Relaxed crystal structures

YAlSe3 (Pnma), relaxed in r2SCAN:
{"group": "Pnma", "cell": {"a": 8.139, "b": 3.895, "c": 13.509}, "sites": [["Y", "4c", 0.4088, 0.25, 0.8303], ["Al", "4c", 0.158, 0.25, 0.0535], ["Se", "4c", 0.3088, 0.25, 0.2103], ["Se", "4c", 0.1543, 0.25, 0.4916], ["Se", "4c", 0.0209, 0.25, 0.8871]]}
